Relaxed structures from a DFT study of In on Sn's site in free-standing monolayer SnSe (puckered)

They can include metastable forms and reference structures, such as a clean host or a free molecule. Learned potentials proposed many of the starting structures, and made any amorphous part.

A slab (InSe50Sn49, charge +2, net moment 1 μB), relaxed in r2SCAN+rVV10:
100
Lattice="20.8404 0 0 0 22.4615 0 0 0 19" pbc="T T F"
Se 2.043 2.701 7.817
Sn 20.758 4.584 8.007
Sn 4.205 22.445 8.143
Sn 8.348 0.029 8.229
Sn 12.507 0.018 8.246
Sn 16.682 0.044 8.248
Sn 0.013 0.073 8.243
Sn 4.159 4.548 8.211
Sn 12.499 4.507 8.229
Sn 16.628 4.517 8.171
Sn 8.354 4.558 8.225
Sn 4.137 9.032 8.19
Sn 12.514 9.043 8.235
Sn 16.652 9.037 8.218
Sn 20.835 9.023 8.189
Sn 4.161 13.507 8.208
Sn 8.312 13.508 8.23
Sn 16.681 13.513 8.229
Sn 20.829 13.508 8.199
Sn 4.167 17.976 8.2
Sn 8.345 17.993 8.246
Sn 20.834 17.986 8.202
Sn 8.333 9.014 8.269
Sn 12.479 13.482 8.283
Sn 12.503 18.015 8.264
Sn 16.655 17.989 8.269
Se 6.261 2.686 8.413
Se 18.735 2.659 8.374
Se 2.088 7.124 8.414
Se 6.198 7.107 8.435
Se 18.737 7.154 8.405
Se 2.069 11.635 8.432
Se 2.079 16.108 8.44
Se 2.075 20.635 8.436
Se 14.577 2.625 8.463
Se 10.402 2.652 8.484
Se 10.429 7.172 8.462
Se 14.575 7.154 8.46
Se 6.258 11.631 8.473
Se 10.366 11.566 8.493
Se 14.579 11.639 8.477
Se 18.75 11.621 8.453
Se 6.254 16.111 8.457
Se 10.434 16.132 8.504
Se 14.574 16.103 8.506
Se 18.733 16.121 8.459
Se 6.255 20.598 8.454
Se 10.416 20.599 8.474
Se 14.601 20.622 8.494
Se 18.806 20.659 8.522
In 2.196 2.313 10.395
Se 0.006 4.809 10.715
Se 4.122 0.504 10.821
Se 16.666 4.892 10.848
Se 8.319 0.4 10.896
Se 12.498 0.399 10.922
Se 16.718 0.435 10.911
Se 0.179 0.687 10.923
Se 3.741 4.443 10.926
Se 12.519 4.884 10.898
Se 8.346 4.979 10.905
Se 0.004 9.356 10.87
Se 4.136 9.408 10.867
Se 12.511 9.4 10.929
Se 16.691 9.357 10.902
Se 4.16 13.858 10.895
Se 8.33 13.88 10.913
Se 16.671 13.863 10.919
Se 20.831 13.873 10.886
Se 0.009 18.354 10.885
Se 4.157 18.366 10.88
Se 8.319 18.375 10.931
Se 12.513 18.392 10.943
Se 8.224 9.261 10.979
Se 12.463 13.817 10.971
Se 16.689 18.385 10.953
Sn 6.263 2.323 11.1
Sn 18.75 2.404 11.082
Sn 2.007 6.677 11.082
Sn 18.757 6.737 11.07
Sn 10.492 6.788 11.144
Sn 14.593 6.767 11.135
Sn 6.424 6.957 11.098
Sn 18.775 11.234 11.124
Sn 2.058 11.269 11.108
Sn 6.178 11.273 11.145
Sn 14.629 11.257 11.15
Sn 2.074 15.747 11.113
Sn 6.241 15.746 11.129
Sn 18.76 15.75 11.13
Sn 2.094 20.243 11.117
Sn 6.254 20.234 11.133
Sn 10.421 2.263 11.164
Sn 14.601 2.271 11.154
Sn 10.447 11.25 11.151
Sn 10.401 15.748 11.172
Sn 14.576 15.711 11.171
Sn 18.764 20.221 11.183
Sn 10.419 20.264 11.156
Sn 14.588 20.274 11.172

A slab (InSe50Sn49, charge +1), relaxed in r2SCAN+rVV10:
100
Lattice="20.8404 0 0 0 22.4615 0 0 0 19" pbc="T T F"
Se 2.14 2.702 7.747
Sn 4.265 4.573 7.934
Sn -0.001 4.547 8.096
Sn 8.389 4.507 8.114
Sn 20.8 22.43 8.114
Sn 4.164 0.045 8.187
Sn 8.332 0.015 8.215
Sn 16.656 0.01 8.203
Sn 12.508 4.496 8.182
Sn 16.649 4.547 8.17
Sn 0.028 9.033 8.178
Sn 4.181 9.032 8.17
Sn 8.361 9.043 8.211
Sn 12.495 9.051 8.227
Sn 4.182 13.512 8.241
Sn 0.002 17.965 8.235
Sn 4.175 17.975 8.244
Sn 12.503 22.457 8.231
Sn 16.676 9.014 8.259
Sn 0.01 13.51 8.252
Sn 8.332 13.521 8.281
Sn 12.533 13.489 8.346
Sn 16.699 13.514 8.284
Sn 8.359 17.977 8.317
Sn 12.512 18.004 8.309
Sn 16.667 17.985 8.291
Se 6.287 2.667 8.355
Se 18.739 2.689 8.389
Se 2.087 7.144 8.386
Se 18.817 7.111 8.436
Se 6.276 7.167 8.396
Se 2.091 20.631 8.444
Se 10.434 2.622 8.451
Se 14.602 2.653 8.472
Se 10.438 7.172 8.467
Se 14.576 7.185 8.472
Se 2.101 11.647 8.487
Se 6.264 11.638 8.512
Se 14.649 11.578 8.544
Se 18.752 11.641 8.523
Se 10.433 11.653 8.542
Se 2.089 16.108 8.52
Se 6.278 16.123 8.545
Se 18.755 16.113 8.542
Se 6.214 20.637 8.542
Se 10.412 20.614 8.539
Se 14.592 20.591 8.521
Se 18.753 20.596 8.482
Se 10.445 16.097 8.586
Se 14.581 16.132 8.589
In 1.977 2.333 10.316
Se 4.154 4.802 10.641
Se 0.056 0.528 10.777
Se 0.415 4.464 10.817
Se 8.342 4.891 10.789
Se 12.486 4.881 10.849
Se 16.66 4.973 10.849
Se 4.168 9.346 10.848
Se 8.287 0.445 10.87
Se 12.51 0.412 10.896
Se 16.692 0.417 10.861
Se 3.989 0.699 10.857
Se 8.315 9.347 10.892
Se 0.038 9.395 10.853
Se 12.497 9.397 10.919
Se 0.01 13.855 10.927
Se 4.176 13.873 10.915
Se 0.016 18.387 10.898
Se 4.155 18.374 10.91
Sn 2.157 6.669 11.038
Sn 6.243 6.718 11.044
Se 16.788 9.252 10.968
Se 12.555 13.814 11.026
Se 8.337 13.867 10.961
Se 16.685 13.883 10.958
Se 8.323 18.394 10.988
Se 12.498 18.406 10.975
Se 16.7 18.395 10.961
Sn 10.404 2.272 11.131
Sn 14.59 2.267 11.143
Sn 18.747 2.335 11.063
Sn 6.257 2.404 11.05
Sn 10.412 6.754 11.126
Sn 14.518 6.769 11.138
Sn 18.587 6.943 11.085
Sn 2.075 20.262 11.125
Sn 2.116 11.246 11.154
Sn 6.233 11.214 11.173
Sn 10.375 11.235 11.204
Sn 14.563 11.231 11.192
Sn 18.837 11.247 11.186
Sn 2.095 15.734 11.192
Sn 6.244 15.738 11.214
Sn 10.433 15.698 11.247
Sn 18.777 15.735 11.212
Sn 6.246 20.227 11.199
Sn 18.764 20.247 11.158
Sn 10.423 20.277 11.214
Sn 14.594 20.267 11.2
Sn 14.617 15.737 11.253

A slab (InSe50Sn49, net moment 1 μB), relaxed in r2SCAN+rVV10:
100
Lattice="20.8404 0 0 0 22.4615 0 0 0 19" pbc="T T F"
Se 2.093 2.667 7.989
Sn 4.188 4.515 7.966
Sn 8.347 4.517 8.042
Sn 16.677 4.514 8.039
Sn 20.837 4.513 7.967
Sn 0.005 0.033 8.077
Sn 4.18 0.034 8.078
Sn 8.348 0.013 8.061
Sn 12.511 0.014 8.073
Sn 16.675 0.015 8.06
Sn 12.512 4.525 8.063
Sn 0.007 9.015 8.054
Sn 4.172 9.019 8.058
Sn 8.339 9.022 8.095
Sn 12.512 9.024 8.083
Sn 16.686 9.019 8.095
Sn 0.006 13.514 8.096
Sn 4.175 13.512 8.096
Sn 8.342 13.507 8.106
Sn 12.513 13.506 8.133
Sn 16.682 13.509 8.103
Sn 0.007 17.999 8.091
Sn 4.177 17.997 8.09
Sn 8.343 17.997 8.111
Sn 12.51 17.991 8.103
Sn 16.678 17.999 8.11
Se 6.268 2.647 8.283
Se 18.757 2.645 8.282
Se 10.429 2.658 8.316
Se 14.594 2.656 8.315
Se 2.089 7.145 8.287
Se 18.77 7.147 8.308
Se 6.252 7.151 8.308
Se 10.428 7.158 8.324
Se 14.598 7.156 8.323
Se 2.09 11.648 8.34
Se 18.763 11.645 8.349
Se 2.093 20.63 8.328
Se 6.263 20.614 8.325
Se 10.432 20.61 8.345
Se 14.591 20.611 8.343
Se 18.761 20.614 8.323
Se 6.26 11.642 8.35
Se 10.425 11.633 8.364
Se 14.6 11.635 8.362
Se 2.092 16.131 8.351
Se 6.263 16.129 8.36
Se 10.428 16.123 8.367
Se 14.594 16.125 8.367
Se 18.761 16.132 8.357
Se 0.019 0.444 10.746
Se 4.166 0.446 10.747
Se 8.343 0.41 10.723
Se 12.511 0.416 10.736
Se 16.68 0.409 10.722
In 2.091 2.307 10.663
Se 0.07 4.804 10.66
Se 4.116 4.809 10.661
Se 8.334 4.903 10.709
Se 12.513 4.902 10.728
Se 16.691 4.898 10.706
Se 0.012 9.381 10.724
Se 4.167 9.381 10.728
Se 8.325 9.367 10.767
Se 12.514 9.38 10.756
Se 16.699 9.368 10.766
Se 0.01 13.889 10.763
Se 4.172 13.886 10.763
Se 8.34 13.88 10.773
Se 12.512 13.878 10.798
Se 16.683 13.884 10.77
Se 0.009 18.391 10.753
Se 4.174 18.39 10.752
Se 8.336 18.389 10.775
Se 12.511 18.38 10.769
Se 16.686 18.391 10.773
Sn 2.093 6.717 10.945
Sn 6.259 2.282 10.959
Sn 10.425 2.277 10.984
Sn 14.598 2.276 10.983
Sn 18.766 2.281 10.958
Sn 6.221 6.717 10.96
Sn 18.806 6.709 10.96
Sn 10.423 6.766 10.986
Sn 14.603 6.764 10.985
Sn 2.088 11.245 11.002
Sn 6.245 11.243 11.013
Sn 10.418 11.235 11.026
Sn 14.609 11.236 11.024
Sn 18.779 11.244 11.012
Sn 6.256 15.749 11.026
Sn 10.424 15.746 11.034
Sn 14.599 15.747 11.033
Sn 2.091 15.756 11.018
Sn 18.766 15.753 11.023
Sn 10.426 20.247 11.015
Sn 14.596 20.25 11.012
Sn 2.092 20.264 10.997
Sn 6.25 20.266 10.995
Sn 18.772 20.27 10.993

A slab (InSe50Sn49, charge +1), relaxed in HSE06:
100
Lattice="20.9809 0 0 0 22.5508 0 0 0 19" pbc="T T F"
Se 2.15 2.727 7.792
Sn 4.29 4.612 7.988
Sn 20.919 22.512 8.128
Sn 16.758 0.03 8.245
Sn 4.182 0.059 8.234
Sn 8.438 4.544 8.161
Sn 12.587 4.531 8.22
Sn 0.023 4.56 8.19
Sn 16.763 4.589 8.228
Sn 0.019 9.08 8.234
Sn 4.201 9.079 8.215
Sn 8.416 9.1 8.226
Sn 12.573 9.1 8.25
Sn 8.378 0.04 8.262
Sn 12.578 0.019 8.268
Se 6.319 2.696 8.349
Sn 16.777 9.067 8.289
Sn 0.002 13.575 8.286
Sn 4.199 13.578 8.272
Sn 8.376 13.59 8.3
Sn 12.604 13.567 8.349
Sn 16.806 13.578 8.307
Sn 20.975 18.049 8.269
Sn 4.194 18.065 8.282
Sn 8.403 18.067 8.341
Sn 12.585 18.092 8.331
Sn 16.768 18.067 8.311
Se 10.498 2.647 8.426
Se 18.868 2.717 8.396
Se 2.091 7.181 8.392
Se 6.323 7.222 8.365
Se 10.502 7.213 8.433
Se 14.667 7.226 8.447
Se 18.921 7.169 8.445
Se 2.095 20.726 8.432
Se 14.699 2.683 8.452
Se 14.731 11.649 8.5
Se 2.106 11.705 8.462
Se 6.293 11.697 8.476
Se 10.497 11.725 8.49
Se 18.873 11.699 8.496
Se 2.095 16.188 8.492
Se 6.31 16.206 8.508
Se 10.501 16.18 8.547
Se 14.668 16.209 8.544
Se 18.876 16.192 8.504
Se 6.245 20.738 8.538
Se 10.473 20.717 8.508
Se 14.683 20.693 8.489
Se 18.86 20.679 8.452
In 1.951 2.277 10.346
Se 4.233 4.889 10.687
Se 0.021 0.5 10.799
Se 8.399 4.926 10.834
Se 12.588 0.428 10.933
Se 16.795 0.433 10.904
Se 8.336 0.467 10.914
Se 3.996 0.723 10.908
Se 0.492 4.424 10.909
Se 12.563 4.917 10.886
Se 16.756 5.019 10.906
Se 4.19 9.398 10.891
Se 8.376 9.418 10.906
Se 0.029 9.453 10.905
Se 12.57 9.462 10.938
Se 4.198 13.945 10.946
Se 0.005 18.469 10.934
Se 4.176 18.457 10.949
Sn 6.292 2.437 11.04
Sn 2.195 6.698 11.042
Sn 6.307 6.796 11.021
Se 16.881 9.315 11
Se 0 13.924 10.96
Se 8.385 13.94 10.979
Se 12.63 13.886 11.031
Se 16.788 13.956 10.977
Se 8.374 18.477 11.013
Se 12.573 18.495 10.995
Se 16.796 18.472 10.981
Sn 10.468 2.3 11.105
Sn 14.677 2.293 11.12
Sn 18.87 2.344 11.063
Sn 10.478 6.802 11.092
Sn 14.602 6.82 11.113
Sn 18.657 7.036 11.096
Sn 2.123 11.311 11.129
Sn 6.272 11.277 11.137
Sn 14.622 11.322 11.148
Sn 2.078 20.343 11.113
Sn 18.869 20.325 11.13
Sn 10.44 11.315 11.153
Sn 18.956 11.313 11.159
Sn 2.101 15.809 11.162
Sn 6.279 15.819 11.177
Sn 10.491 15.777 11.206
Sn 14.705 15.816 11.208
Sn 18.891 15.814 11.175
Sn 6.289 20.309 11.193
Sn 10.488 20.375 11.18
Sn 14.679 20.361 11.165

A slab (InSe50Sn49, charge -1), relaxed in r2SCAN+rVV10:
100
Lattice="20.8404 0 0 0 22.4615 0 0 0 19" pbc="T T F"
Sn 8.336 0.014 7.828
Sn 12.505 0.033 7.83
Sn 16.674 0.015 7.829
Sn 12.505 4.533 7.834
Sn 0.005 8.997 7.834
Sn 4.164 8.998 7.834
Sn 8.325 9.02 7.822
Sn 12.505 9.019 7.821
Sn 16.687 9.02 7.823
Sn 0.006 13.527 7.829
Sn 4.164 13.526 7.827
Sn 8.334 13.521 7.81
Sn 12.506 13.535 7.803
Sn 16.676 13.521 7.811
Sn 0.003 18.039 7.842
Sn 4.166 18.04 7.844
Sn 8.329 18.02 7.816
Sn 12.505 17.975 7.794
Sn 16.682 18.02 7.817
Sn 0.012 0.066 7.911
Sn 4.158 0.061 7.9
Sn 0.08 4.42 7.876
Sn 4.092 4.423 7.879
Sn 8.301 4.513 7.856
Sn 16.708 4.512 7.857
Se 10.422 16.116 8.04
Se 14.59 16.118 8.04
Se 6.247 2.627 8.132
Se 18.762 2.627 8.129
Se 10.417 2.674 8.087
Se 14.593 2.674 8.088
Se 2.084 7.138 8.098
Se 6.256 7.16 8.09
Se 10.418 7.158 8.079
Se 14.593 7.159 8.078
Se 18.754 7.159 8.09
Se 2.085 11.66 8.079
Se 6.242 11.656 8.068
Se 10.416 11.662 8.058
Se 14.596 11.661 8.058
Se 18.768 11.657 8.069
Se 2.085 16.163 8.083
Se 6.241 16.156 8.068
Se 18.769 16.156 8.07
Se 2.085 20.639 8.115
Se 6.283 20.604 8.065
Se 10.437 20.622 8.069
Se 14.573 20.621 8.069
Se 18.729 20.605 8.066
Se 2.087 2.592 8.264
Se 8.372 0.387 10.495
Se 12.504 0.421 10.49
Se 16.637 0.387 10.496
Se 4.184 4.918 10.534
Se 8.336 4.916 10.51
Se 12.505 4.921 10.495
Se 16.673 4.915 10.512
Se 20.827 4.915 10.53
Se 0.001 9.411 10.494
Se 4.168 9.411 10.494
Se 8.343 9.427 10.48
Se 12.505 9.425 10.477
Se 16.667 9.426 10.482
Se 0.002 13.913 10.49
Se 4.167 13.914 10.489
Se 8.327 13.906 10.47
Se 12.505 13.901 10.461
Se 16.684 13.906 10.471
Se 12.504 18.346 10.458
Se 4.173 18.403 10.506
Se 8.359 18.358 10.469
Se 16.65 18.358 10.471
Se 20.837 18.404 10.505
Se 4.26 0.285 10.554
Se 20.749 0.285 10.566
Sn 10.423 2.28 10.747
Sn 14.585 2.279 10.748
Sn 10.408 6.778 10.743
Sn 14.601 6.779 10.742
Sn 2.085 11.271 10.74
Sn 6.253 11.278 10.731
Sn 10.425 11.294 10.721
Sn 14.586 11.293 10.721
Sn 18.757 11.276 10.731
Sn 2.085 15.78 10.742
Sn 6.255 15.784 10.73
Sn 10.414 15.779 10.708
Sn 14.596 15.779 10.709
Sn 18.755 15.784 10.732
Sn 10.414 20.209 10.73
Sn 14.593 20.209 10.73
Sn 6.219 20.317 10.744
Sn 18.787 20.314 10.744
Sn 6.238 2.192 10.792
Sn 18.769 2.195 10.789
Sn 2.084 6.75 10.769
Sn 6.236 6.774 10.758
Sn 18.776 6.77 10.758
Sn 2.084 20.278 10.776
In 2.086 2.312 11.206

A slab (InSe50Sn49, charge -1), relaxed in HSE06:
100
Lattice="20.9809 0 0 0 22.5508 0 0 0 19" pbc="T T F"
Sn 8.387 13.558 7.843
Sn 12.589 13.576 7.836
Sn 16.79 13.558 7.844
Sn 12.589 18.027 7.822
Sn 8.394 0.006 7.884
Sn 12.589 0.025 7.879
Sn 16.784 0.005 7.884
Sn 0.074 4.442 7.938
Sn 4.121 4.442 7.936
Sn 8.355 4.521 7.915
Sn 12.589 4.546 7.891
Sn 16.821 4.522 7.917
Sn 0.006 9.024 7.888
Sn 4.19 9.024 7.887
Sn 8.379 9.047 7.872
Sn 12.588 9.042 7.864
Sn 16.799 9.047 7.873
Sn 0.006 13.569 7.87
Sn 4.19 13.569 7.869
Sn 0.003 18.108 7.895
Sn 4.192 18.109 7.896
Sn 8.384 18.081 7.857
Sn 16.794 18.081 7.857
Sn 0.008 0.062 7.991
Sn 4.188 0.062 7.99
Se 6.279 11.686 8.043
Se 10.48 11.692 8.023
Se 14.697 11.691 8.023
Se 18.898 11.686 8.044
Se 6.278 16.213 8.04
Se 10.49 16.163 7.998
Se 14.687 16.163 7.998
Se 18.899 16.213 8.04
Se 10.508 20.694 8.045
Se 14.67 20.694 8.046
Se 6.287 2.626 8.129
Se 18.89 2.627 8.129
Se 10.486 2.677 8.076
Se 14.691 2.677 8.077
Se 2.098 7.153 8.095
Se 6.296 7.179 8.08
Se 10.486 7.174 8.062
Se 14.691 7.174 8.062
Se 18.881 7.18 8.081
Se 2.098 11.694 8.057
Se 2.098 16.22 8.059
Se 2.098 20.719 8.114
Se 6.325 20.679 8.051
Se 18.853 20.679 8.052
Se 2.098 2.603 8.21
Se 12.589 0.413 10.539
Se 0.001 9.444 10.546
Se 4.196 9.444 10.545
Se 8.399 9.457 10.528
Se 12.588 9.457 10.516
Se 16.778 9.457 10.529
Se 8.381 13.946 10.502
Se 12.588 13.938 10.491
Se 16.796 13.946 10.502
Se 0.002 13.957 10.53
Se 4.195 13.957 10.529
Se 8.425 18.405 10.51
Se 12.588 18.392 10.487
Se 16.752 18.405 10.509
Se 4.317 0.258 10.645
Se 20.862 0.26 10.646
Se 8.437 0.373 10.553
Se 16.741 0.373 10.553
Se 4.212 4.938 10.592
Se 8.394 4.931 10.568
Se 12.588 4.933 10.552
Se 16.783 4.932 10.57
Se 20.965 4.938 10.594
Se 4.2 18.463 10.56
Se 20.977 18.463 10.559
Sn 10.499 2.279 10.734
Sn 14.678 2.279 10.735
Sn 6.281 6.798 10.747
Sn 10.479 6.802 10.726
Sn 14.697 6.803 10.726
Sn 18.897 6.799 10.748
Sn 2.098 11.314 10.719
Sn 6.297 11.318 10.707
Sn 10.496 11.337 10.688
Sn 14.681 11.337 10.689
Sn 18.88 11.318 10.708
Sn 2.098 15.833 10.716
Sn 6.3 15.835 10.7
Sn 10.484 15.831 10.668
Sn 14.693 15.831 10.668
Sn 18.878 15.835 10.701
Sn 10.489 20.265 10.703
Sn 14.688 20.264 10.704
Sn 6.267 20.383 10.728
Sn 18.909 20.381 10.729
Sn 6.297 2.187 10.788
Sn 18.879 2.187 10.788
Sn 2.098 6.777 10.765
Sn 2.098 20.339 10.769
In 2.1 2.329 11.178

A slab (InSe50Sn49, charge -2, net moment 1 μB), relaxed in r2SCAN+rVV10:
100
Lattice="20.8404 0 0 0 22.4615 0 0 0 19" pbc="T T F"
Sn 8.314 0.022 7.847
Sn 12.505 0.03 7.836
Sn 16.695 0.021 7.847
Sn 12.505 4.534 7.846
Sn 8.294 9.022 7.843
Sn 12.504 9.02 7.828
Sn 16.716 9.023 7.843
Sn 8.303 13.52 7.821
Sn 12.505 13.528 7.804
Sn 16.706 13.52 7.82
Sn 8.304 18.025 7.828
Sn 12.504 17.963 7.787
Sn 16.705 18.025 7.827
Sn 0.023 0.094 7.949
Sn 0.095 4.444 7.926
Sn 4.074 4.444 7.928
Sn 8.285 4.525 7.883
Sn 16.725 4.526 7.882
Sn 0.024 9.016 7.879
Sn 4.146 9.016 7.878
Sn 0.024 13.545 7.858
Sn 4.146 13.544 7.859
Sn 0.023 18.064 7.876
Sn 4.148 18.065 7.876
Sn 4.145 0.095 7.952
Se 10.402 11.657 8.036
Se 14.607 11.658 8.035
Se 10.414 16.109 8.012
Se 14.594 16.109 8.012
Se 10.431 20.621 8.048
Se 14.579 20.62 8.049
Se 6.243 2.62 8.142
Se 18.767 2.621 8.14
Se 10.414 2.676 8.079
Se 14.597 2.676 8.078
Se 2.085 7.111 8.131
Se 6.241 7.14 8.103
Se 18.769 7.141 8.104
Se 10.412 7.16 8.069
Se 14.597 7.161 8.069
Se 2.085 11.633 8.091
Se 6.227 11.635 8.073
Se 18.783 11.636 8.073
Se 2.085 16.14 8.089
Se 6.225 16.148 8.062
Se 18.785 16.148 8.062
Se 2.084 20.632 8.13
Se 6.274 20.591 8.065
Se 18.735 20.59 8.065
Se 2.085 2.566 8.28
Se 8.389 0.37 10.514
Se 12.505 0.395 10.497
Se 16.621 0.37 10.513
Se 8.353 4.908 10.536
Se 12.505 4.901 10.508
Se 16.657 4.907 10.536
Se 4.174 9.411 10.535
Se 8.352 9.411 10.5
Se 12.505 9.415 10.482
Se 16.657 9.413 10.499
Se 20.835 9.412 10.535
Se -0.002 13.912 10.517
Se 4.171 13.911 10.517
Se 8.332 13.893 10.478
Se 12.504 13.875 10.461
Se 16.677 13.894 10.477
Se 8.371 18.339 10.48
Se 12.505 18.318 10.451
Se 16.637 18.339 10.479
Se 4.176 18.406 10.537
Se 20.833 18.405 10.537
Se 4.277 0.287 10.603
Se 20.732 0.287 10.599
Se 4.187 4.908 10.581
Se 20.82 4.909 10.578
Sn 10.447 2.303 10.735
Sn 14.564 2.303 10.735
Sn 10.428 6.809 10.731
Sn 14.581 6.809 10.731
Sn 6.278 11.283 10.736
Sn 10.434 11.322 10.698
Sn 14.575 11.323 10.698
Sn 18.732 11.284 10.735
Sn 2.085 15.776 10.748
Sn 6.277 15.791 10.722
Sn 10.429 15.806 10.68
Sn 14.581 15.805 10.68
Sn 18.733 15.791 10.722
Sn 10.431 20.23 10.706
Sn 14.578 20.229 10.706
Sn 6.248 20.322 10.742
Sn 18.76 20.319 10.742
Sn 6.276 2.199 10.8
Sn 18.734 2.198 10.798
Sn 2.084 6.741 10.799
Sn 6.258 6.772 10.768
Sn 18.751 6.773 10.769
Sn 2.085 11.268 10.753
Sn 2.084 20.275 10.788
In 2.082 2.311 11.213

A slab (InSe50Sn49, charge +1), relaxed in HSE06:
100
Lattice="20.9809 0 0 0 22.5508 0 0 0 19" pbc="T T F"
Se 2.046 2.719 7.802
Sn 20.887 4.604 7.998
Sn 4.263 22.503 8.133
Sn 8.422 0.023 8.247
Sn 0.015 0.055 8.234
Sn 12.587 4.522 8.222
Sn 16.739 4.534 8.164
Sn 4.166 4.551 8.209
Sn 8.406 4.579 8.233
Sn 4.174 9.069 8.236
Sn 12.603 9.087 8.243
Sn 16.76 9.091 8.218
Sn 20.977 9.067 8.216
Sn 12.599 0.015 8.268
Sn 16.799 0.032 8.264
Sn 8.399 9.059 8.286
Sn -0.002 13.569 8.266
Sn 4.192 13.566 8.279
Sn 8.372 13.568 8.3
Sn 12.573 13.561 8.338
Sn 16.802 13.58 8.291
Sn 4.204 18.041 8.262
Sn 0.003 18.059 8.276
Sn 8.408 18.061 8.303
Sn 12.594 18.083 8.325
Sn 16.777 18.063 8.332
Se 14.679 2.638 8.427
Se 6.307 2.707 8.408
Se 18.858 2.684 8.35
Se 2.104 7.167 8.4
Se 6.258 7.163 8.444
Se 10.51 7.216 8.445
Se 14.675 7.202 8.429
Se 18.852 7.214 8.366
Se 2.103 20.722 8.431
Se 6.32 20.669 8.448
Se 10.475 2.676 8.458
Se 10.448 11.641 8.493
Se 2.089 11.696 8.457
Se 6.304 11.689 8.488
Se 14.68 11.72 8.481
Se 18.887 11.686 8.468
Se 2.102 16.179 8.484
Se 6.302 16.182 8.495
Se 10.51 16.202 8.535
Se 14.679 16.172 8.536
Se 18.868 16.202 8.5
Se 10.496 20.685 8.486
Se 14.703 20.712 8.505
Se 18.933 20.731 8.535
In 2.257 2.252 10.353
Se 20.934 4.886 10.696
Se 4.185 0.48 10.807
Se 16.777 4.917 10.836
Se 8.385 0.421 10.906
Se 12.589 0.419 10.934
Se 16.84 0.456 10.917
Se 0.199 0.712 10.908
Se 3.694 4.406 10.927
Se 12.614 4.908 10.888
Se 8.42 5.016 10.909
Se 0.007 9.389 10.892
Se 4.167 9.449 10.904
Se 16.798 9.414 10.897
Se 12.61 9.458 10.93
Se 20.978 13.938 10.939
Se 0.021 18.447 10.943
Se 4.192 18.457 10.927
Sn 18.886 2.428 11.04
Sn 18.866 6.792 11.024
Se 8.297 9.309 10.996
Se 4.197 13.915 10.953
Se 8.391 13.948 10.969
Se 12.547 13.878 11.02
Se 16.795 13.933 10.97
Se 8.384 18.46 10.973
Se 12.607 18.482 10.989
Se 16.8 18.468 11.005
Sn 6.311 2.334 11.072
Sn 10.499 2.283 11.125
Sn 14.709 2.292 11.106
Sn 1.996 6.687 11.05
Sn 10.576 6.814 11.113
Sn 14.697 6.794 11.09
Sn 6.52 7.034 11.096
Sn 2.074 11.306 11.125
Sn 10.558 11.317 11.14
Sn 14.736 11.312 11.145
Sn 18.902 11.269 11.13
Sn 2.12 20.334 11.11
Sn 6.309 20.312 11.124
Sn 6.221 11.31 11.152
Sn 2.095 15.801 11.154
Sn 6.287 15.807 11.166
Sn 10.473 15.809 11.198
Sn 14.688 15.768 11.195
Sn 18.9 15.814 11.169
Sn 10.5 20.349 11.161
Sn 18.887 20.298 11.188
Sn 14.69 20.365 11.177

A slab (InSe50Sn49, net moment 1 μB), relaxed in HSE06:
100
Lattice="20.9809 0 0 0 22.5508 0 0 0 19" pbc="T T F"
Se 2.099 2.69 7.992
Sn 4.208 4.537 8.001
Sn 20.971 4.537 8.001
Sn 4.202 0.03 8.11
Sn 8.396 0.019 8.107
Sn 12.589 0.017 8.118
Sn 16.783 0.019 8.107
Sn 20.977 0.03 8.11
Sn 8.396 4.531 8.082
Sn 12.589 4.539 8.103
Sn 16.783 4.531 8.082
Sn 0.001 9.053 8.093
Sn 4.197 9.053 8.093
Sn 8.392 9.055 8.126
Sn 12.589 9.055 8.122
Sn 16.787 9.055 8.126
Sn 0 13.565 8.133
Sn 4.198 13.565 8.133
Sn 8.394 13.563 8.143
Sn 16.784 13.563 8.143
Sn -0.001 18.068 8.131
Sn 4.198 18.068 8.131
Sn 8.393 18.071 8.149
Sn 12.589 18.069 8.148
Sn 16.785 18.071 8.149
Sn 12.589 13.563 8.166
Se 6.301 2.655 8.257
Se 10.493 2.663 8.294
Se 14.686 2.663 8.294
Se 18.878 2.655 8.257
Se 2.099 7.177 8.259
Se 6.294 7.178 8.282
Se 10.491 7.182 8.297
Se 14.688 7.182 8.297
Se 18.885 7.178 8.282
Se 2.099 11.691 8.31
Se 6.298 11.691 8.32
Se 10.491 11.684 8.336
Se 14.687 11.684 8.336
Se 18.881 11.691 8.32
Se 2.099 16.195 8.325
Se 6.298 16.193 8.332
Se 10.492 16.193 8.344
Se 14.686 16.193 8.344
Se 18.88 16.193 8.332
Se 2.099 20.708 8.301
Se 6.296 20.698 8.306
Se 10.494 20.694 8.321
Se 14.685 20.694 8.321
Se 18.882 20.698 8.305
In 2.099 2.282 10.653
Se 0.054 4.84 10.69
Se 4.144 4.84 10.689
Se 8.382 4.918 10.748
Se 16.796 4.918 10.748
Se 0.01 0.447 10.78
Se 4.188 0.447 10.78
Se 8.388 0.415 10.768
Se 12.589 0.416 10.779
Se 16.79 0.415 10.768
Se 12.589 4.921 10.767
Se 0.005 9.416 10.761
Se 4.193 9.416 10.761
Se 8.378 9.406 10.795
Se 12.589 9.416 10.793
Se 16.8 9.406 10.796
Se 0.003 13.938 10.799
Se 4.195 13.938 10.799
Se 8.39 13.937 10.81
Se 12.589 13.936 10.831
Se 16.788 13.937 10.81
Se 0.003 18.461 10.793
Se 4.195 18.461 10.793
Se 8.384 18.464 10.812
Se 12.589 18.455 10.813
Se 16.795 18.463 10.812
Sn 6.292 2.301 10.932
Sn 18.887 2.301 10.932
Sn 2.099 6.748 10.917
Sn 6.258 6.748 10.935
Sn 18.921 6.748 10.935
Sn 10.487 2.286 10.96
Sn 14.691 2.286 10.96
Sn 10.486 6.791 10.959
Sn 14.693 6.791 10.959
Sn 2.099 11.288 10.971
Sn 6.284 11.288 10.981
Sn 10.482 11.282 10.996
Sn 14.697 11.282 10.996
Sn 18.895 11.288 10.981
Sn 2.099 15.814 10.99
Sn 6.292 15.811 10.997
Sn 10.488 15.81 11.007
Sn 14.69 15.81 11.008
Sn 18.887 15.811 10.997
Sn 2.099 20.34 10.97
Sn 6.288 20.343 10.974
Sn 10.49 20.332 10.989
Sn 14.689 20.332 10.989
Sn 18.891 20.343 10.974
